Relaxed structures from a DFT study of these cases:
- Ru (P63/mmc)
- pseudomorphic Ru on Ti(0001)

They can include metastable forms and reference structures, such as a clean host or a free molecule. Learned potentials proposed many of the starting structures, and made any amorphous part.

Whole layers (RuTi8, net moment 1.2 μB), relaxed in r2SCAN+rVV10 with the first 2 atoms held:
9
Lattice="2.928 0 0 1.464 2.5357 0 0 0 38.2" pbc="T T F"
Ti 0 0 2
Ti 2.928 1.691 4.313
Ti 1.464 2.528 6.686
Ti 2.928 1.682 8.983
Ti 1.464 2.528 11.305
Ti 2.928 1.683 13.624
Ti 1.464 2.529 15.897
Ti 2.928 1.689 18.372
Ru 2.928 0.003 20.079

Whole layers (RuTi8, net moment 1.1 μB), relaxed in r2SCAN+rVV10 with the first 2 atoms held:
9
Lattice="2.928 0 0 1.464 2.5357 0 0 0 38.2" pbc="T T F"
Ti 0 0 2
Ti 2.928 1.691 4.313
Ti 2.928 0.001 6.684
Ti 2.928 1.692 8.984
Ti 2.928 0.002 11.306
Ti 2.928 1.692 13.622
Ti 2.928 0.002 15.909
Ti 2.928 1.692 18.367
Ru 1.464 0.845 20.089

Whole layers (RuTi8, net moment 1.3 μB), relaxed in r2SCAN+rVV10 with the first 2 atoms held:
9
Lattice="2.928 0 0 1.464 2.5357 0 0 0 38.2" pbc="T T F"
Ti 0 0 2
Ti 2.928 1.691 4.313
Ti 1.463 2.535 6.685
Ti 2.924 1.691 8.986
Ti 2.922 0 11.299
Ti 2.911 1.696 13.635
Ti 2.908 0.007 15.892
Ti 3.262 1.492 18.355
Ru 2.444 0.274 20.131

Whole layers (RuTi8, net moment 0.7 μB), relaxed in PBEsol with the first 2 atoms held:
9
Lattice="2.9011 0 0 1.4506 2.5124 0 0 0 37.8489" pbc="T T F"
Ti 0 0 1.982
Ti 2.901 1.675 4.273
Ti 1.455 2.51 6.599
Ti 2.905 1.673 8.888
Ti 1.456 2.51 11.185
Ti 2.898 1.677 13.491
Ti 2.898 0.002 15.742
Ti 3.275 1.459 18.172
Ru 2.471 0.249 19.961

Whole layers (RuTi8, net moment 0.6 μB), relaxed in rev-vdW-DF2 with the first 2 atoms held:
9
Lattice="2.9159 0 0 1.458 2.5253 0 0 0 38.0422" pbc="T T F"
Ti 0 0 1.992
Ti 2.916 1.683 4.295
Ti 1.46 2.522 6.635
Ti 2.915 1.68 8.936
Ti 1.457 2.52 11.247
Ti 2.905 1.682 13.562
Ti 4.365 2.522 15.829
Ti 3.257 1.477 18.266
Ru 2.438 0.266 20.069

Whole layers (RuTi8, net moment 1.1 μB), relaxed in RPBE with the first 2 atoms held:
9
Lattice="2.9669 0 0 1.4835 2.5694 0 0 0 38.7077" pbc="T T F"
Ti 0 0 2.027
Ti 2.967 1.713 4.37
Ti 4.45 2.569 6.754
Ti 2.963 1.713 9.094
Ti 2.961 0.001 11.442
Ti 2.951 1.718 13.809
Ti 2.949 0.006 16.102
Ti 3.276 1.53 18.608
Ru 2.445 0.296 20.41

Whole layers (Ru2Ti8, net moment 0.7 μB), relaxed in r2SCAN+rVV10 with the first 2 atoms held:
10
Lattice="2.928 0 0 1.464 2.5357 0 0 0 38.2" pbc="T T F"
Ti 0 0 2
Ti 2.928 1.691 4.313
Ti 2.928 0.001 6.681
Ti 2.928 1.692 8.985
Ti 2.928 0.002 11.305
Ti 2.928 1.693 13.601
Ti 2.928 0.003 15.952
Ti 2.928 1.694 18.235
Ru 1.464 0.851 20.281
Ru 2.928 1.696 22.203

Whole layers (Ru2Ti8, net moment 1.1 μB), relaxed in r2SCAN+rVV10 with the first 2 atoms held:
10
Lattice="2.928 0 0 1.464 2.5357 0 0 0 38.2" pbc="T T F"
Ti 0 0 2
Ti 2.928 1.691 4.313
Ti 1.464 2.534 6.681
Ti 2.928 1.69 8.986
Ti 1.464 2.533 11.3
Ti 2.928 1.692 13.61
Ti 1.464 2.528 15.936
Ti 2.928 1.599 18.223
Ru 1.464 0.233 20.353
Ru 1.464 2.016 22.287

Whole layers (Ru2Ti8, net moment 1.3 μB), relaxed in r2SCAN+rVV10 with the first 2 atoms held:
10
Lattice="2.928 0 0 1.464 2.5357 0 0 0 38.2" pbc="T T F"
Ti 0 0 2
Ti 2.928 1.691 4.313
Ti 2.927 0.002 6.683
Ti 2.925 1.694 8.985
Ti 2.926 0.003 11.302
Ti 2.919 1.698 13.614
Ti 2.91 0.012 15.925
Ti 3.018 1.64 18.261
Ru 2.076 0.493 20.276
Ru 3.565 1.324 22.214

Whole layers (Ru2Ti8, net moment 1.3 μB), relaxed in r2SCAN+rVV10 with the first 2 atoms held:
10
Lattice="2.928 0 0 1.464 2.5357 0 0 0 38.2" pbc="T T F"
Ti 0 0 2
Ti 2.928 1.691 4.313
Ti 1.465 2.535 6.684
Ti 2.929 1.69 8.984
Ti 1.464 2.535 11.303
Ti 2.926 1.689 13.612
Ti 4.387 2.534 15.921
Ti 2.974 1.657 18.249
Ru 2.384 0.306 20.279
Ru 2.366 2.007 22.213

Whole layers (Ru2Ti8, net moment 0.7 μB), relaxed in PBEsol with the first 2 atoms held:
10
Lattice="2.9011 0 0 1.4506 2.5124 0 0 0 37.8489" pbc="T T F"
Ti 0 0 1.982
Ti 2.901 1.675 4.273
Ti 1.451 2.512 6.597
Ti 2.901 1.675 8.888
Ti 1.453 2.511 11.185
Ti 2.897 1.677 13.475
Ti 2.885 0.009 15.771
Ti 3.02 1.607 18.079
Ru 2.096 0.465 20.11
Ru 3.566 1.291 22.052

Whole layers (Ru2Ti8, net moment 0.6 μB), relaxed in rev-vdW-DF2 with the first 2 atoms held:
10
Lattice="2.9159 0 0 1.458 2.5253 0 0 0 38.0422" pbc="T T F"
Ti 0 0 1.992
Ti 2.916 1.683 4.295
Ti 1.459 2.525 6.632
Ti 2.915 1.684 8.935
Ti 1.46 2.524 11.245
Ti 2.911 1.686 13.547
Ti 2.9 0.009 15.858
Ti 3.029 1.618 18.175
Ru 2.094 0.474 20.213
Ru 3.573 1.304 22.178

Whole layers (Ru2Ti8, net moment 1.1 μB), relaxed in RPBE with the first 2 atoms held:
10
Lattice="2.9669 0 0 1.4835 2.5694 0 0 0 38.7077" pbc="T T F"
Ti 0 0 2.027
Ti 2.967 1.713 4.37
Ti 0.001 0 6.752
Ti 2.968 1.714 9.093
Ti 1.487 2.569 11.443
Ti 2.966 1.715 13.789
Ti 2.959 0.006 16.135
Ti 3.065 1.658 18.508
Ru 2.117 0.492 20.558
Ru 3.627 1.334 22.524

Whole layers (Ru3Ti8, net moment 1.3 μB), relaxed in r2SCAN+rVV10 with the first 2 atoms held:
11
Lattice="2.928 0 0 1.464 2.5357 0 0 0 38.2" pbc="T T F"
Ti 0 0 2
Ti 2.928 1.691 4.313
Ti 1.466 2.534 6.683
Ti 2.931 1.689 8.985
Ti 1.469 2.533 11.303
Ti 2.927 1.691 13.62
Ti 2.919 0.005 15.915
Ti 3.093 1.595 18.295
Ru 2.231 0.403 20.192
Ru 0.859 1.195 22.387
Ru 2.291 2.059 24.293

Whole layers (Ru3Ti8, net moment 1.3 μB), relaxed in r2SCAN+rVV10 with the first 2 atoms held:
11
Lattice="2.928 0 0 1.464 2.5357 0 0 0 38.2" pbc="T T F"
Ti 0 0 2
Ti 2.928 1.691 4.313
Ti 1.466 2.534 6.683
Ti 2.932 1.687 8.984
Ti 1.471 2.531 11.303
Ti 2.932 1.687 13.614
Ti 1.465 2.534 15.926
Ti 2.995 1.651 18.27
Ru 2.196 0.422 20.256
Ru 0.757 1.254 22.339
Ru 2.213 0.413 24.232

Whole layers (Ru3Ti8, net moment 0.7 μB), relaxed in PBEsol with the first 2 atoms held:
11
Lattice="2.9011 0 0 1.4506 2.5124 0 0 0 37.8489" pbc="T T F"
Ti 0 0 1.982
Ti 2.901 1.675 4.273
Ti 2.901 0.001 6.597
Ti 2.9 1.676 8.888
Ti 0 0 11.186
Ti 2.897 1.678 13.476
Ti 2.89 0.007 15.776
Ti 2.972 1.635 18.091
Ru 2.177 0.419 20.102
Ru 0.744 1.246 22.18
Ru 2.186 0.414 24.083

Whole layers (Ru3Ti8, net moment 0.6 μB), relaxed in rev-vdW-DF2 with the first 2 atoms held:
11
Lattice="2.9159 0 0 1.458 2.5253 0 0 0 38.0422" pbc="T T F"
Ti 0 0 1.992
Ti 2.916 1.683 4.295
Ti 0 0 6.632
Ti 2.916 1.684 8.935
Ti 1.46 2.524 11.246
Ti 2.914 1.685 13.548
Ti 2.909 0.004 15.863
Ti 2.985 1.644 18.187
Ru 2.184 0.423 20.207
Ru 0.745 1.253 22.307
Ru 2.195 0.416 24.228

Whole layers (Ru3Ti8, net moment 1.1 μB), relaxed in RPBE with the first 2 atoms held:
11
Lattice="2.9669 0 0 1.4835 2.5694 0 0 0 38.7077" pbc="T T F"
Ti 0 0 2.027
Ti 2.967 1.713 4.37
Ti 1.485 2.568 6.752
Ti 2.969 1.711 9.092
Ti 1.488 2.566 11.445
Ti 2.969 1.711 13.791
Ti 2.966 0 16.138
Ti 3.035 1.673 18.52
Ru 2.223 0.429 20.538
Ru 0.765 1.27 22.655
Ru 2.241 0.418 24.574

Whole layers (RuTi8, net moment 0.2 μB), relaxed in r2SCAN+rVV10 with the first 2 atoms held:
9
Lattice="2.928 0 0 1.464 2.5357 0 0 0 38.2" pbc="T T F"
Ti 0 0 2
Ti 2.928 1.691 4.313
Ti 1.464 2.535 6.677
Ti 2.928 1.69 8.991
Ti 1.464 2.534 11.288
Ti 2.928 1.689 13.636
Ti 1.464 2.534 15.928
Ru 2.928 1.689 17.957
Ti 1.464 2.534 19.86

Whole layers (RuTi8, net moment 3.3 μB), relaxed in r2SCAN+rVV10 with the first 2 atoms held:
9
Lattice="2.928 0 0 1.464 2.5357 0 0 0 38.2" pbc="T T F"
Ti 0 0 2
Ti 2.928 1.691 4.313
Ti 1.464 2.535 6.678
Ti 2.928 1.689 8.99
Ti 1.464 2.534 11.288
Ti 2.928 1.688 13.638
Ti 1.464 2.533 15.925
Ru 2.928 1.688 17.925
Ti 1.464 0.842 19.851

Whole layers (RuTi8, net moment 0.8 μB), relaxed in PBEsol with the first 2 atoms held:
9
Lattice="2.9011 0 0 1.4506 2.5124 0 0 0 37.8489" pbc="T T F"
Ti 0 0 1.982
Ti 2.901 1.675 4.273
Ti 1.451 2.512 6.595
Ti 2.901 1.675 8.893
Ti 1.451 2.512 11.172
Ti 2.901 1.674 13.501
Ti 1.451 2.512 15.772
Ru 2.901 1.674 17.788
Ti 1.451 0.836 19.708

Whole layers (RuTi8, net moment 2 μB), relaxed in rev-vdW-DF2 with the first 2 atoms held:
9
Lattice="2.9159 0 0 1.458 2.5253 0 0 0 38.0422" pbc="T T F"
Ti 0 0 1.992
Ti 2.916 1.683 4.295
Ti 0 0 6.63
Ti 2.916 1.684 8.942
Ti 2.916 0.001 11.232
Ti 2.916 1.685 13.579
Ti 2.916 0.001 15.855
Ru 2.916 1.684 17.886
Ti 1.458 0.841 19.826

Whole layers (RuTi8, net moment 0.6 μB), relaxed in RPBE with the first 2 atoms held:
9
Lattice="2.9669 0 0 1.4835 2.5694 0 0 0 38.7077" pbc="T T F"
Ti 0 0 2.027
Ti 2.967 1.713 4.37
Ti 1.483 2.568 6.749
Ti 2.967 1.71 9.099
Ti 1.483 2.566 11.432
Ti 2.967 1.709 13.816
Ti 1.483 2.565 16.141
Ru 2.967 1.707 18.185
Ti 1.483 0.85 20.124

Whole layers (RuTi8, net moment 0.5 μB), relaxed in r2SCAN+rVV10 with the first 2 atoms held:
9
Lattice="2.928 0 0 1.464 2.5357 0 0 0 38.2" pbc="T T F"
Ti 0 0 2
Ti 2.928 1.691 4.313
Ti 0.001 0 6.681
Ti 2.929 1.688 8.991
Ti 1.466 2.534 11.291
Ti 2.93 1.688 13.639
Ti 1.467 2.467 15.935
Ru 1.467 0.007 18.018
Ti 2.931 0.059 19.928

Whole layers (RuTi8, net moment 0.7 μB), relaxed in PBEsol with the first 2 atoms held:
9
Lattice="2.9011 0 0 1.4506 2.5124 0 0 0 37.8489" pbc="T T F"
Ti 0 0 1.982
Ti 2.901 1.675 4.273
Ti 1.451 2.512 6.596
Ti 2.902 1.673 8.892
Ti 1.452 2.51 11.177
Ti 2.903 1.679 13.497
Ti 1.452 2.447 15.768
Ru 1.452 0.037 17.867
Ti 2.903 0.08 19.773

Whole layers (RuTi8, net moment 0.6 μB), relaxed in rev-vdW-DF2 with the first 2 atoms held:
9
Lattice="2.9159 0 0 1.458 2.5253 0 0 0 38.0422" pbc="T T F"
Ti 0 0 1.992
Ti 2.916 1.683 4.295
Ti 2.916 0.001 6.632
Ti 2.916 1.685 8.94
Ti 2.916 0.002 11.236
Ti 2.916 1.692 13.572
Ti 1.458 2.471 15.85
Ru 1.458 0.067 17.964
Ti 2.916 0.114 19.887

Whole layers (RuTi8, net moment 0.6 μB), relaxed in RPBE with the first 2 atoms held:
9
Lattice="2.9669 0 0 1.4835 2.5694 0 0 0 38.7077" pbc="T T F"
Ti 0 0 2.027
Ti 2.967 1.713 4.37
Ti 0 0 6.75
Ti 2.967 1.712 9.099
Ti 0 0 11.433
Ti 2.968 1.714 13.818
Ti 1.484 2.518 16.134
Ru 1.484 0.071 18.275
Ti 2.968 0.12 20.199
